Relaxed structures from a DFT study of Bi on Si's site at the intrinsic stacking fault on (111) in SiC (F-43m)

They can include metastable forms, forms that only their symmetry keeps from distorting, and reference structures, such as a clean host or a free molecule. Many lattices were held, and may come from another functional. Learned potentials proposed many of the starting structures, and made any amorphous part.

A periodic cell with the fault and a point defect at one site (1 Bi, 132 C and 131 Si atoms, charge +1), relaxed in r2SCAN:
264
Lattice="9.2362 -5.3325 0 0 10.6651 0 0 0 27.6685" pbc="T T T"
C 7.696 -2.666 1.871
C 0.002 0.001 1.867
C 3.079 0 1.87
C 6.156 0.001 1.867
C 1.54 2.666 1.87
C 4.618 2.666 1.87
C 7.698 2.666 1.871
C 0 5.333 1.871
C 3.079 5.33 1.867
C 6.159 5.333 1.871
C 1.54 7.998 1.871
C 4.618 7.998 1.871
Si 6.158 -3.555 2.492
Si 1.54 -0.889 2.488
Si 4.618 -0.889 2.488
Si 7.694 -0.887 2.487
Si 0 1.777 2.488
Si 3.079 1.777 2.489
Si 6.158 1.777 2.488
Si 1.54 4.443 2.488
Si 4.618 4.443 2.488
Si 7.701 4.446 2.487
Si 0 7.11 2.492
Si 3.079 7.105 2.487
C 6.158 -3.555 4.385
C 1.542 -0.89 4.38
C 4.617 -0.89 4.38
C 7.689 -0.884 4.375
C 0.001 1.779 4.38
C 3.079 1.777 4.382
C 6.157 1.779 4.38
C 1.538 4.443 4.38
C 4.62 4.442 4.38
C 7.706 4.449 4.375
C 0 7.11 4.385
C 3.079 7.1 4.375
Si 7.699 -4.441 5.002
Si 6.155 -1.777 5.002
Si 9.225 -1.771 4.985
Si 1.539 0.888 4.996
Si 4.619 0.888 4.996
Si 7.695 0.891 5.002
Si 3.079 3.556 4.996
Si 6.17 3.562 4.985
Si 1.539 6.218 5.002
Si 4.619 6.218 5.002
Si 0.003 8.889 5.002
Si 3.079 8.874 4.985
C 7.703 -4.438 6.896
C 6.15 -1.775 6.896
C 9.21 -1.762 6.868
C 1.541 0.89 6.899
C 4.616 0.89 6.899
C 7.691 0.895 6.896
C 3.079 3.553 6.899
C 6.184 3.57 6.868
C 1.537 6.214 6.896
C 4.62 6.214 6.896
C 0.008 8.89 6.896
C 3.079 8.857 6.868
Si 7.686 -2.661 7.516
Si 0 0 7.521
Si 3.079 -0.044 7.46
Si 6.158 0 7.521
Si 9.227 0.007 7.516
Si 1.502 2.688 7.46
Si 4.656 2.688 7.46
Si 7.708 2.672 7.516
Si 3.079 5.333 7.521
Si 6.167 5.34 7.515
Si 1.538 7.987 7.516
Si 4.619 7.987 7.515
C 3.079 -0.238 9.33
C 1.334 2.785 9.33
C 4.824 2.785 9.33
C 7.663 -2.653 9.411
C 0.009 0.005 9.416
C 6.149 0.005 9.416
C 9.208 0.023 9.411
C 7.731 2.68 9.411
C 3.079 5.323 9.416
C 6.186 5.355 9.411
C 1.534 7.963 9.411
C 4.623 7.963 9.411
Si 6.158 -3.555 10.046
Si 9.164 -3.552 10.047
Si 4.652 -0.952 10.047
Si 7.689 -0.884 10.05
Bi 3.079 1.777 10.045
Si 6.23 1.78 10.047
Si 7.705 4.449 10.049
Si 1.501 4.505 10.047
Si 4.656 4.505 10.047
Si 0 7.11 10.046
Si 3.079 7.101 10.05
Si 1.505 9.713 10.047
C 6.157 -3.555 11.933
C 1.541 -0.888 11.934
C 4.617 -0.888 11.934
C 7.696 -0.889 11.935
C 0.001 1.778 11.934
C 6.156 1.778 11.934
C 1.539 4.442 11.934
C 4.618 4.442 11.934
C 7.697 4.444 11.935
C 0 7.11 11.933
C 3.079 7.11 11.935
C 3.079 1.777 12.184
Si 6.161 -1.781 12.577
Si 9.233 -1.776 12.579
Si 1.501 0.867 12.635
Si 4.656 0.867 12.635
Si 7.701 0.887 12.577
Si 3.079 3.599 12.635
Si 6.16 3.557 12.579
Si 9.233 3.551 12.577
Si 1.538 6.226 12.577
Si 4.619 6.226 12.577
Si 7.692 6.22 12.577
Si 3.079 8.885 12.579
C 7.696 -4.444 14.463
C 3.079 -1.776 14.465
C 6.158 -1.779 14.463
C 1.524 0.88 14.499
C 4.633 0.88 14.499
C 7.698 0.888 14.463
C 0.001 3.554 14.465
C 3.079 3.572 14.499
C 6.156 3.554 14.465
C 1.539 6.222 14.463
C 4.619 6.222 14.463
C -0.001 8.886 14.463
Si 6.157 -3.555 15.101
Si 9.227 -3.554 15.115
Si 4.621 -0.898 15.115
Si 7.697 -0.889 15.101
Si 3.079 1.777 15.113
Si 6.167 1.779 15.115
Si 7.697 4.443 15.101
Si 1.533 4.451 15.115
Si 4.624 4.451 15.115
Si 0 7.11 15.101
Si 3.079 7.11 15.101
Si 1.536 9.767 15.115
C 6.157 -3.556 16.986
C 9.233 -3.553 16.995
C 4.618 -0.893 16.995
C 7.696 -0.889 16.987
C 3.079 1.777 16.993
C 6.161 1.779 16.995
C 1.536 4.445 16.995
C 4.622 4.445 16.995
C 7.698 4.444 16.987
C 0 7.11 16.986
C 3.079 7.108 16.987
C 1.54 9.772 16.995
Si 6.158 -1.779 17.62
Si 9.233 -1.776 17.623
Si 1.538 0.887 17.62
Si 4.62 0.887 17.62
Si 7.699 0.888 17.62
Si 3.079 3.556 17.62
Si 6.16 3.556 17.622
Si 1.539 6.222 17.62
Si 4.619 6.222 17.62
Si 7.695 6.221 17.62
Si -0.001 8.886 17.62
Si 3.079 8.884 17.623
C 6.158 -1.779 19.498
C 1.539 0.888 19.498
C 4.619 0.888 19.498
C 7.698 0.888 19.498
C -0.001 3.555 19.5
C 3.079 3.555 19.498
C 6.158 3.555 19.5
C 1.539 6.222 19.498
C 4.618 6.222 19.498
C 7.696 6.22 19.498
C -0.001 8.886 19.498
C 3.079 8.886 19.5
Si 4.619 -2.667 20.128
Si 7.697 -2.667 20.128
Si 3.079 -0.001 20.127
Si 6.158 -0.001 20.127
Si 1.539 2.666 20.127
Si 4.618 2.666 20.127
Si 7.697 2.665 20.128
Si 0 5.332 20.128
Si 3.079 5.333 20.127
Si 6.157 5.332 20.128
Si 1.539 7.998 20.128
Si 0 10.664 20.127
C 4.619 -2.667 22.009
C 7.697 -2.667 22.009
C 0 -0.001 22.008
C 3.079 -0.001 22.008
C 6.158 -0.001 22.008
C 1.539 2.666 22.008
C 4.618 2.666 22.008
C 7.697 2.665 22.009
C 0.001 5.332 22.009
C 3.079 5.332 22.008
C 6.157 5.332 22.009
C 1.539 7.998 22.009
Si 6.158 -3.556 22.635
Si 1.54 -0.889 22.634
Si 4.618 -0.889 22.634
Si 7.697 -0.889 22.634
Si 0 1.777 22.634
Si 3.079 1.777 22.633
Si 6.158 1.777 22.634
Si 1.54 4.443 22.634
Si 4.618 4.443 22.634
Si 7.697 4.443 22.634
Si 0 7.11 22.635
Si 3.079 7.11 22.634
C 6.158 -3.555 24.518
C 1.54 -0.889 24.518
C 4.618 -0.889 24.518
C 7.697 -0.889 24.518
C 0 1.777 24.518
C 3.079 1.777 24.516
C 6.158 1.777 24.518
C 1.54 4.443 24.518
C 4.618 4.443 24.518
C 7.697 4.443 24.518
C 0 7.11 24.518
C 3.079 7.11 24.518
Si 7.697 -4.444 25.142
Si 3.079 -1.778 25.142
Si 6.158 -1.778 25.142
Si 1.54 0.888 25.141
Si 4.618 0.888 25.141
Si 7.697 0.888 25.142
Si 0 3.555 25.142
Si 3.079 3.554 25.141
Si 6.158 3.555 25.142
Si 1.54 6.221 25.142
Si 4.619 6.221 25.142
Si 0 8.887 25.142
C 7.697 -4.444 27.028
C 3.079 -1.778 27.029
C 6.158 -1.778 27.028
C 1.54 0.888 27.027
C 4.618 0.888 27.027
C 7.697 0.888 27.028
C 0 3.555 27.029
C 3.079 3.554 27.027
C 6.158 3.554 27.029
C 1.54 6.22 27.028
C 4.619 6.22 27.028
C 0.001 8.887 27.028
Si 0.001 0 27.648
Si 3.079 0 27.649
Si 6.157 0 27.648
Si 1.54 2.666 27.649
Si 4.618 2.666 27.649
Si 3.079 5.331 27.648
Si 4.619 -2.667 27.65
Si 7.697 -2.667 27.65
Si 7.698 2.666 27.65
Si 0 5.332 27.65
Si 6.158 5.332 27.65
Si 1.54 7.998 27.65

A periodic cell with the fault and a point defect at one site (1 Bi, 132 C and 131 Si atoms, charge +1), relaxed in r2SCAN:
264
Lattice="9.2362 -5.3325 0 0 10.6651 0 0 0 27.6685" pbc="T T T"
C 3.079 -0.236 1.789
C 1.334 2.785 1.789
C 4.822 2.784 1.79
C 7.663 -2.654 1.87
C 0.009 0.005 1.875
C 6.149 0.005 1.875
C 9.208 0.023 1.87
C 7.73 2.68 1.87
C 3.079 5.322 1.875
C 6.186 5.355 1.87
C 1.534 7.963 1.87
C 4.623 7.963 1.87
Si 6.157 -3.555 2.507
Si 9.164 -3.553 2.507
Si 4.652 -0.952 2.506
Si 7.689 -0.885 2.508
Bi 3.078 1.778 2.509
Si 6.229 1.78 2.506
Si 7.705 4.449 2.508
Si 1.501 4.505 2.507
Si 4.656 4.504 2.506
Si 0 7.11 2.506
Si 3.079 7.101 2.508
Si 1.506 9.713 2.506
C 6.158 -3.555 4.395
C 1.54 -0.888 4.394
C 4.618 -0.888 4.394
C 7.697 -0.889 4.394
C 0.001 1.777 4.394
C 6.156 1.777 4.394
C 1.54 4.442 4.394
C 4.617 4.442 4.394
C 7.697 4.444 4.394
C 0 7.11 4.395
C 3.079 7.11 4.394
C 3.079 1.777 4.651
Si 6.163 -1.781 5.034
Si 9.234 -1.776 5.033
Si 7.702 0.886 5.034
Si 6.16 3.556 5.033
Si 9.232 3.552 5.034
Si 1.539 6.227 5.034
Si 4.618 6.226 5.034
Si 7.692 6.218 5.034
Si 3.079 8.884 5.033
Si 1.501 0.866 5.092
Si 4.657 0.866 5.092
Si 3.079 3.599 5.092
C 3.079 -1.776 6.913
C 6.16 -1.778 6.915
C 7.698 0.887 6.914
C 0.001 3.554 6.913
C 6.156 3.554 6.913
C 9.235 3.555 6.915
C 1.54 6.223 6.915
C 4.617 6.223 6.915
C 7.696 6.219 6.915
C 1.524 0.88 6.952
C 4.633 0.88 6.952
C 3.079 3.572 6.952
Si 4.62 -2.665 7.548
Si 7.697 -2.668 7.548
Si 7.697 2.664 7.548
Si 0.002 5.333 7.548
Si 6.156 5.332 7.548
Si 1.539 8 7.548
Si 3.079 -0.006 7.562
Si 6.169 -0.007 7.566
Si 1.535 2.669 7.562
Si 4.623 2.669 7.562
Si 3.079 5.346 7.566
Si 9.224 5.325 7.566
C 4.619 -2.665 9.428
C 7.698 -2.667 9.428
C 3.079 -0.002 9.437
C 6.164 -0.004 9.439
C 1.538 2.667 9.437
C 4.62 2.667 9.437
C 7.696 2.665 9.428
C 0.001 5.332 9.428
C 3.079 5.339 9.439
C 6.156 5.331 9.428
C 9.23 5.329 9.439
C 1.54 8 9.428
Si 6.158 -3.556 10.058
Si 9.234 -3.557 10.063
Si 4.62 -0.89 10.063
Si 7.701 -0.891 10.064
Si 3.079 1.777 10.064
Si 6.16 1.776 10.063
Si 1.54 4.446 10.063
Si 4.618 4.446 10.063
Si 7.693 4.441 10.063
Si 0.001 7.11 10.058
Si 3.079 7.115 10.064
Si 1.538 9.775 10.063
C 6.158 -3.555 11.938
C 1.539 -0.889 11.941
C 4.619 -0.889 11.941
C 7.7 -0.89 11.942
C -0.001 1.777 11.941
C 3.079 1.777 11.941
C 6.159 1.777 11.941
C 1.54 4.445 11.941
C 4.618 4.444 11.941
C 7.695 4.442 11.941
C 0 7.11 11.938
C 3.079 7.113 11.942
Si 3.079 -1.776 12.575
Si 6.159 -1.778 12.573
Si 1.539 0.888 12.573
Si 4.619 0.888 12.573
Si 7.698 0.888 12.573
Si 0.001 3.554 12.575
Si 3.079 3.556 12.573
Si 6.157 3.554 12.575
Si 1.54 6.223 12.573
Si 4.618 6.222 12.573
Si 7.696 6.22 12.573
Si -0.001 8.887 12.573
C 7.697 -4.444 14.459
C 3.079 -1.777 14.46
C 6.158 -1.778 14.459
C 1.539 0.889 14.459
C 4.619 0.889 14.459
C 7.698 0.888 14.459
C 0.001 3.555 14.46
C 3.079 3.555 14.459
C 6.157 3.554 14.46
C 1.54 6.222 14.459
C 4.619 6.222 14.459
C 0 8.887 14.459
Si 6.158 -3.555 15.089
Si 1.539 -0.889 15.089
Si 4.619 -0.889 15.089
Si 7.698 -0.889 15.089
Si 0 1.777 15.089
Si 3.079 1.777 15.088
Si 6.158 1.777 15.089
Si 1.54 4.444 15.089
Si 4.618 4.444 15.089
Si 7.697 4.443 15.089
Si 0 7.11 15.089
Si 3.079 7.111 15.089
C 6.158 -3.556 16.977
C 1.54 -0.889 16.977
C 4.619 -0.889 16.977
C 7.697 -0.889 16.977
C 0 1.777 16.977
C 3.079 1.777 16.976
C 6.158 1.777 16.977
C 1.54 4.443 16.977
C 4.619 4.443 16.977
C 7.697 4.443 16.977
C 0.001 7.11 16.977
C 3.079 7.11 16.977
Si 7.697 -4.444 17.6
Si 3.079 -1.778 17.6
Si 6.158 -1.778 17.6
Si 1.54 0.888 17.599
Si 4.618 0.889 17.599
Si 7.697 0.888 17.6
Si 0 3.555 17.6
Si 3.079 3.554 17.599
Si 6.158 3.555 17.6
Si 1.54 6.221 17.6
Si 4.619 6.221 17.6
Si 0 8.887 17.6
C 7.697 -4.444 19.485
C 3.079 -1.778 19.485
C 6.158 -1.778 19.485
C 1.54 0.888 19.484
C 4.618 0.889 19.484
C 7.697 0.888 19.485
C 0 3.555 19.485
C 3.079 3.554 19.484
C 6.158 3.555 19.485
C 1.54 6.221 19.485
C 4.619 6.221 19.485
C 0 8.887 19.485
Si 4.619 -2.667 20.108
Si 7.697 -2.667 20.108
Si 0.001 0 20.106
Si 3.079 0 20.106
Si 6.157 0 20.105
Si 1.54 2.666 20.106
Si 4.618 2.666 20.106
Si 7.698 2.666 20.108
Si 0 5.332 20.108
Si 3.079 5.331 20.106
Si 6.158 5.332 20.108
Si 1.54 7.998 20.108
C 4.618 -2.667 21.997
C 7.697 -2.666 21.997
C 0.002 0.001 21.993
C 3.079 0 21.995
C 6.156 0.001 21.993
C 1.54 2.666 21.995
C 4.618 2.666 21.995
C 7.698 2.666 21.997
C 0 5.332 21.997
C 3.079 5.33 21.993
C 6.158 5.332 21.997
C 1.54 7.998 21.997
Si 6.158 -3.555 22.618
Si 1.54 -0.889 22.614
Si 4.618 -0.889 22.614
Si 7.693 -0.887 22.612
Si 0 1.777 22.614
Si 3.079 1.777 22.614
Si 6.157 1.777 22.614
Si 1.54 4.443 22.614
Si 4.618 4.443 22.614
Si 7.701 4.446 22.613
Si 0 7.11 22.618
Si 3.079 7.106 22.613
C 6.158 -3.555 24.51
C 1.542 -0.89 24.506
C 4.616 -0.89 24.506
C 7.688 -0.884 24.5
C 0.001 1.779 24.506
C 3.079 1.777 24.507
C 6.157 1.78 24.506
C 1.538 4.442 24.506
C 4.62 4.442 24.506
C 7.705 4.448 24.501
C 0 7.11 24.51
C 3.079 7.1 24.501
Si 7.7 -4.442 25.128
Si 6.154 -1.777 25.128
Si 9.224 -1.771 25.112
Si 1.539 0.888 25.122
Si 4.619 0.888 25.122
Si 7.694 0.891 25.128
Si 3.079 3.555 25.122
Si 6.17 3.562 25.112
Si 1.539 6.218 25.128
Si 4.619 6.218 25.128
Si 0.003 8.888 25.127
Si 3.079 8.873 25.112
C 7.703 -4.438 27.023
C 6.15 -1.776 27.023
C 9.21 -1.762 26.995
C 1.542 0.889 27.025
C 4.616 0.89 27.025
C 7.691 0.894 27.023
C 3.079 3.552 27.025
C 6.183 3.57 26.995
C 1.537 6.213 27.023
C 4.621 6.213 27.023
C 0.008 8.889 27.022
C 3.079 8.857 26.995
Si 7.686 -2.662 27.643
Si 0 0 27.647
Si 3.079 -0.044 27.588
Si 6.157 0 27.647
Si 9.226 0.007 27.643
Si 1.502 2.688 27.587
Si 4.656 2.687 27.588
Si 7.708 2.671 27.643
Si 3.079 5.332 27.647
Si 6.168 5.339 27.643
Si 1.538 7.986 27.643
Si 4.619 7.986 27.643

A periodic cell with the fault and a point defect at one site (1 Bi, 132 C and 131 Si atoms, charge +1), relaxed in r2SCAN:
264
Lattice="9.2362 -5.3325 0 0 10.6651 0 0 0 27.6685" pbc="T T T"
C 4.619 -2.667 1.881
C 7.698 -2.668 1.88
C 3.078 -0.001 1.88
C 6.158 -0.001 1.881
C 1.539 2.665 1.88
C 4.619 2.665 1.881
C 7.698 2.667 1.88
C 0.001 5.332 1.881
C 3.079 5.332 1.882
C 6.159 5.332 1.88
C 1.539 7.999 1.88
C 0.001 -0.001 2.136
Si 6.156 -3.554 2.519
Si 4.624 -0.892 2.52
Si 7.698 -0.884 2.52
Si 3.082 1.778 2.519
Si 6.154 1.774 2.52
Si 1.54 4.449 2.52
Si 4.614 4.44 2.52
Si 0.001 7.107 2.519
Si 3.084 7.107 2.52
Si 1.579 -0.912 2.578
Si 0.001 1.822 2.578
Si 7.659 4.421 2.578
C 6.159 -3.556 4.399
C 1.555 -0.898 4.438
C 4.62 -0.891 4.401
C 7.698 -0.887 4.401
C 0.001 1.795 4.438
C 3.078 1.776 4.399
C 6.156 1.777 4.401
C 1.539 4.445 4.401
C 4.618 4.441 4.401
C 7.682 4.434 4.438
C 0.001 7.111 4.399
C 3.082 7.109 4.401
Si 7.693 -4.442 5.049
Si 6.16 -1.778 5.034
Si 1.545 0.891 5.049
Si 4.618 0.886 5.034
Si 7.696 0.89 5.034
Si 3.077 3.555 5.034
Si 1.541 6.222 5.034
Si 4.62 6.219 5.034
Si 0.001 8.881 5.049
Si 3.092 -1.785 5.052
Si 6.146 3.547 5.052
Si 0.001 3.569 5.052
C 7.696 -4.443 6.923
C 3.085 -1.781 6.926
C 6.159 -1.778 6.914
C 1.541 0.889 6.923
C 4.618 0.888 6.914
C 7.697 0.89 6.914
C 0.001 3.562 6.926
C 3.078 3.554 6.914
C 6.152 3.551 6.926
C 1.54 6.222 6.914
C 4.62 6.22 6.914
C 0.001 8.886 6.923
Si 6.158 0 7.545
Si 3.079 5.332 7.545
Si 4.623 -2.669 7.55
Si 7.698 -2.664 7.55
Si 0.001 0 7.551
Si 3.081 -0.001 7.55
Si 1.54 2.668 7.55
Si 4.615 2.664 7.55
Si 7.695 2.665 7.55
Si 0.001 5.337 7.55
Si 6.156 5.331 7.55
Si 1.542 7.997 7.55
C 4.621 -2.667 9.429
C 7.697 -2.665 9.429
C 0 0 9.429
C 3.08 0 9.429
C 6.158 0 9.425
C 1.54 2.667 9.429
C 4.616 2.665 9.429
C 7.697 2.666 9.429
C 0.001 5.335 9.429
C 3.079 5.333 9.426
C 6.157 5.332 9.429
C 1.541 7.999 9.429
Si 6.159 -3.555 10.058
Si 1.54 -0.889 10.056
Si 4.62 -0.889 10.056
Si 7.697 -0.888 10.056
Si 0.001 1.778 10.056
Si 3.078 1.777 10.058
Si 6.157 1.777 10.056
Si 1.54 4.445 10.056
Si 4.618 4.443 10.056
Si 7.697 4.444 10.056
Si 0.001 7.111 10.057
Si 3.08 7.11 10.056
C 6.158 -3.555 11.938
C 1.54 -0.888 11.937
C 4.619 -0.888 11.937
C 7.697 -0.888 11.937
C 0 1.778 11.937
C 3.079 1.778 11.938
C 6.157 1.778 11.937
C 1.54 4.445 11.937
C 4.618 4.444 11.937
C 7.697 4.444 11.937
C 0 7.111 11.938
C 3.079 7.11 11.937
Si 7.697 -4.443 12.568
Si 3.079 -1.777 12.567
Si 6.158 -1.777 12.568
Si 1.539 0.889 12.568
Si 4.618 0.889 12.568
Si 7.697 0.89 12.568
Si 0 3.556 12.567
Si 3.079 3.556 12.568
Si 6.158 3.555 12.567
Si 1.54 6.222 12.568
Si 4.619 6.222 12.568
Si 0 8.888 12.568
C 7.697 -4.443 14.455
C 3.079 -1.777 14.455
C 6.158 -1.777 14.456
C 1.54 0.889 14.455
C 4.618 0.889 14.456
C 7.697 0.89 14.455
C 0 3.556 14.455
C 3.079 3.556 14.455
C 6.158 3.556 14.455
C 1.54 6.222 14.455
C 4.618 6.222 14.456
C 0 8.888 14.455
Si 6.158 -3.554 15.083
Si 1.539 -0.888 15.082
Si 4.618 -0.888 15.083
Si 7.697 -0.888 15.082
Si 0 1.778 15.082
Si 3.079 1.778 15.083
Si 6.158 1.778 15.082
Si 1.54 4.445 15.082
Si 4.618 4.444 15.082
Si 7.697 4.445 15.082
Si 0 7.111 15.083
Si 3.079 7.111 15.082
C 6.157 -3.554 16.973
C 1.539 -0.888 16.972
C 4.618 -0.888 16.973
C 7.697 -0.888 16.973
C 0 1.778 16.972
C 3.079 1.778 16.973
C 6.158 1.778 16.973
C 1.54 4.444 16.973
C 4.618 4.445 16.973
C 7.697 4.445 16.972
C 0 7.111 16.973
C 3.079 7.111 16.973
Si 7.697 -4.443 17.593
Si 3.078 -1.776 17.592
Si 6.158 -1.776 17.593
Si 1.54 0.89 17.593
Si 4.619 0.89 17.593
Si 7.697 0.889 17.593
Si 0 3.555 17.592
Si 3.079 3.556 17.593
Si 6.159 3.556 17.592
Si 1.54 6.222 17.593
Si 4.618 6.222 17.593
Si 0 8.888 17.593
C 7.697 -4.443 19.48
C 3.077 -1.776 19.478
C 6.157 -1.777 19.482
C 1.54 0.889 19.48
C 4.619 0.89 19.482
C 7.697 0.889 19.481
C 0 3.553 19.478
C 3.08 3.556 19.481
C 6.16 3.557 19.478
C 1.54 6.221 19.481
C 4.618 6.222 19.481
C 0 8.888 19.48
Si 4.615 -2.664 20.098
Si 7.697 -2.666 20.099
Si 0 0.001 20.1
Si 3.079 0.001 20.099
Si 6.158 0.001 20.103
Si 1.54 2.667 20.099
Si 4.622 2.669 20.098
Si 7.697 2.667 20.099
Si 0 5.329 20.098
Si 3.079 5.333 20.103
Si 6.158 5.333 20.099
Si 1.54 7.999 20.099
C 4.61 -2.661 21.986
C 7.696 -2.667 21.991
C 0.001 0 21.993
C 3.079 0.002 21.991
C 6.158 0 21.996
C 1.542 2.665 21.991
C 4.627 2.671 21.986
C 7.699 2.666 21.991
C 0 5.323 21.986
C 3.079 5.333 21.996
C 6.158 5.335 21.991
C 1.538 7.998 21.991
Si 6.146 -3.548 22.597
Si 1.54 -0.889 22.607
Si 4.616 -0.886 22.613
Si 7.697 -0.892 22.613
Si 0.001 1.778 22.607
Si 3.091 1.785 22.597
Si 6.161 1.779 22.613
Si 1.541 4.441 22.613
Si 4.621 4.446 22.613
Si 7.697 4.444 22.607
Si 0.001 7.096 22.597
Si 3.076 7.111 22.613
C 6.132 -3.54 24.48
C 1.538 -0.888 24.51
C 4.613 -0.883 24.508
C 7.696 -0.897 24.508
C 0.001 1.775 24.51
C 3.106 1.792 24.48
C 6.166 1.779 24.508
C 1.542 4.436 24.508
C 4.624 4.449 24.508
C 7.699 4.445 24.51
C 0.001 7.08 24.48
C 3.072 7.112 24.508
Si 7.66 -4.422 25.073
Si 3.079 -1.777 25.133
Si 6.149 -1.771 25.128
Si 1.578 0.91 25.073
Si 4.63 0.893 25.128
Si 7.696 0.877 25.128
Si 0.001 3.555 25.133
Si 3.089 3.562 25.128
Si 6.158 3.555 25.133
Si 1.541 6.209 25.128
Si 4.608 6.226 25.128
Si 0.001 8.844 25.073
C 7.494 -4.326 26.943
C 1.745 1.007 26.943
C 0.001 8.65 26.943
C 3.071 -1.773 27.029
C 6.13 -1.756 27.024
C 4.653 0.902 27.024
C 7.692 0.852 27.024
C 0.001 3.545 27.029
C 3.108 3.577 27.024
C 6.167 3.56 27.029
C 1.546 6.185 27.024
C 4.585 6.234 27.024
Si 4.611 -2.662 27.663
Si 7.66 -2.606 27.661
Bi 0.001 -0.001 27.662
Si 3.151 0.002 27.661
Si 6.158 -0.001 27.661
Si 7.664 2.602 27.661
Si 1.578 2.727 27.661
Si 4.627 2.67 27.663
Si 0.001 5.323 27.663
Si 3.08 5.332 27.661
Si 6.087 5.334 27.66
Si 1.574 7.935 27.661
